Relaxed structures from a DFT study of atomic I adsorbed on Al/Ni-terminated NiAl(110) precovered with 4.3 I per nm²

They can include metastable forms and reference structures, such as a clean host or a free molecule. Learned potentials proposed many of the starting structures, and made any amorphous part.

A slab (Al32I5Ni32), relaxed in rev-vdW-DF2 with the first 32 atoms held:
69
Lattice="9.9787 0 0 -3.3262 9.408 0 0 0 22.5" pbc="T T F"
Ni 0 0 6
Al 2.495 0 6
Ni 4.989 0 6
Al 7.484 0 6
Al -0.832 2.352 6
Ni 1.663 2.352 6
Al 4.158 2.352 6
Ni 6.652 2.352 6
Ni -1.663 4.704 6
Al 0.832 4.704 6
Ni 3.326 4.704 6
Al 5.821 4.704 6
Al -2.495 7.056 6
Ni 0 7.056 6
Al 2.495 7.056 6
Ni 4.989 7.056 6
Al 0.832 1.176 8.037
Ni 3.326 1.176 8.037
Al 5.821 1.176 8.037
Ni 8.316 1.176 8.037
Ni 0 3.528 8.037
Al 2.495 3.528 8.037
Ni 4.989 3.528 8.037
Al 7.484 3.528 8.037
Al -0.832 5.88 8.037
Ni 1.663 5.88 8.037
Al 4.158 5.88 8.037
Ni 6.653 5.88 8.037
Ni -1.663 8.232 8.037
Al 0.832 8.232 8.037
Ni 3.326 8.232 8.037
Al 5.821 8.232 8.037
Al 2.481 0.028 10.045
Al 7.471 0.009 10.002
Al 9.125 2.378 10.043
Al 5.79 4.708 10.045
Al 2.463 7.068 10.043
Al 7.481 7.058 10.05
Ni 4.979 0.017 10.081
Ni 9.968 0.011 10.066
Ni 1.641 2.371 10.069
Al 4.133 2.37 10.072
Ni 6.633 2.356 10.081
Al 0.798 4.728 10.063
Ni 3.301 4.718 10.069
Ni 8.276 4.704 10.101
Ni -0.013 7.094 10.101
Ni 4.976 7.063 10.066
Ni 8.258 1.163 11.943
Ni 3.319 8.291 11.943
Ni 3.299 1.184 12.049
Ni -0.008 3.547 12.026
Ni 4.973 3.551 12.05
Ni 1.642 5.882 12.026
Ni 6.634 5.877 12.002
Ni -1.666 8.251 12.002
Al 0.748 1.237 12.05
Al 5.739 1.234 12.114
Al 2.47 3.545 12.09
Al 7.471 3.51 12.132
Al -0.88 5.914 12.122
Al 4.072 5.939 12.05
Al 5.866 8.2 12.054
Al 0.844 8.251 12.132
I 4.387 9.245 14.211
I 2.023 0.3 14.273
I 5.382 5.05 14.273
I -0.932 3.585 14.484
I 1.298 6.739 14.484

A slab (Al32I5Ni32), relaxed in rev-vdW-DF2 with the first 32 atoms held:
69
Lattice="9.9787 0 0 -3.3262 9.408 0 0 0 22.5" pbc="T T F"
Ni 0 0 6
Al 2.495 0 6
Ni 4.989 0 6
Al 7.484 0 6
Al -0.832 2.352 6
Ni 1.663 2.352 6
Al 4.158 2.352 6
Ni 6.652 2.352 6
Ni -1.663 4.704 6
Al 0.832 4.704 6
Ni 3.326 4.704 6
Al 5.821 4.704 6
Al -2.495 7.056 6
Ni 0 7.056 6
Al 2.495 7.056 6
Ni 4.989 7.056 6
Al 0.832 1.176 8.037
Ni 3.326 1.176 8.037
Al 5.821 1.176 8.037
Ni 8.316 1.176 8.037
Ni 0 3.528 8.037
Al 2.495 3.528 8.037
Ni 4.989 3.528 8.037
Al 7.484 3.528 8.037
Al -0.832 5.88 8.037
Ni 1.663 5.88 8.037
Al 4.158 5.88 8.037
Ni 6.653 5.88 8.037
Ni -1.663 8.232 8.037
Al 0.832 8.232 8.037
Ni 3.326 8.232 8.037
Al 5.821 8.232 8.037
Al 4.16 2.344 10.035
Al -0.825 2.355 10.048
Al -2.473 7.046 10.037
Al 2.504 7.033 10.044
Al 4.172 9.394 10.014
Al 2.507 0.002 10.055
Ni 6.669 2.344 10.091
Ni 1.664 2.357 10.063
Al 0.841 4.7 10.061
Ni 3.343 4.697 10.097
Al 5.829 4.695 10.064
Ni 8.315 4.695 10.104
Ni 0.009 7.047 10.066
Ni 4.998 7.043 10.094
Ni -3.32 9.399 10.068
Ni 1.682 9.406 10.053
Al 5.843 1.149 12.045
Ni 3.319 1.19 12.033
Ni 8.325 1.152 11.967
Ni 0.012 3.485 12.031
Ni 4.995 3.503 12.005
Ni 1.671 5.915 12.037
Ni 6.659 5.879 12.017
Ni 3.301 8.229 11.96
Ni -1.655 8.256 12.015
Al 0.87 1.161 12.093
Al 2.463 3.545 12.08
Al -0.764 5.854 12.075
Al 0.823 8.245 12.073
Al 5.845 8.214 12.052
Al 7.465 3.537 12.157
Al 4.199 5.842 12.163
I 4.341 9.127 14.235
I 4.433 2.145 14.275
I -2.237 6.929 14.25
I -0.846 3.306 14.488
I 2.513 5.615 14.498

A slab (Al32I5Ni32), relaxed in rev-vdW-DF2 with the first 32 atoms held:
69
Lattice="9.9787 0 0 -3.3262 9.408 0 0 0 22.5" pbc="T T F"
Ni 0 0 6
Al 2.495 0 6
Ni 4.989 0 6
Al 7.484 0 6
Al -0.832 2.352 6
Ni 1.663 2.352 6
Al 4.158 2.352 6
Ni 6.652 2.352 6
Ni -1.663 4.704 6
Al 0.832 4.704 6
Ni 3.326 4.704 6
Al 5.821 4.704 6
Al -2.495 7.056 6
Ni 0 7.056 6
Al 2.495 7.056 6
Ni 4.989 7.056 6
Al 0.832 1.176 8.037
Ni 3.326 1.176 8.037
Al 5.821 1.176 8.037
Ni 8.316 1.176 8.037
Ni 0 3.528 8.037
Al 2.495 3.528 8.037
Ni 4.989 3.528 8.037
Al 7.484 3.528 8.037
Al -0.832 5.88 8.037
Ni 1.663 5.88 8.037
Al 4.158 5.88 8.037
Ni 6.653 5.88 8.037
Ni -1.663 8.232 8.037
Al 0.832 8.232 8.037
Ni 3.326 8.232 8.037
Al 5.821 8.232 8.037
Al 4.161 2.343 10.035
Al -0.824 2.352 10.047
Al -2.471 7.045 10.038
Al 2.506 7.033 10.044
Al 4.175 9.393 10.015
Al 2.509 0 10.055
Ni 6.67 2.343 10.091
Ni 1.665 2.355 10.065
Al 0.843 4.699 10.061
Ni 3.344 4.696 10.097
Al 5.83 4.694 10.063
Ni 8.316 4.694 10.103
Ni 0.012 7.045 10.068
Ni 5.001 7.043 10.093
Ni -3.318 9.397 10.07
Ni 1.685 9.405 10.053
Al 5.847 1.146 12.045
Ni 8.329 1.149 11.969
Ni 3.321 1.189 12.034
Ni 0.015 3.479 12.027
Ni 4.999 3.502 12.004
Ni 1.675 5.915 12.036
Ni 6.662 5.875 12.017
Ni 3.305 8.226 11.96
Ni -1.651 8.252 12.016
Al 0.874 1.157 12.094
Al 2.466 3.544 12.081
Al -0.76 5.849 12.075
Al 0.827 8.243 12.073
Al 5.849 8.21 12.053
Al 7.468 3.534 12.153
Al 4.203 5.84 12.16
I 4.349 9.111 14.238
I 4.443 2.134 14.276
I -2.224 6.918 14.25
I -0.84 3.293 14.483
I 2.517 5.599 14.494
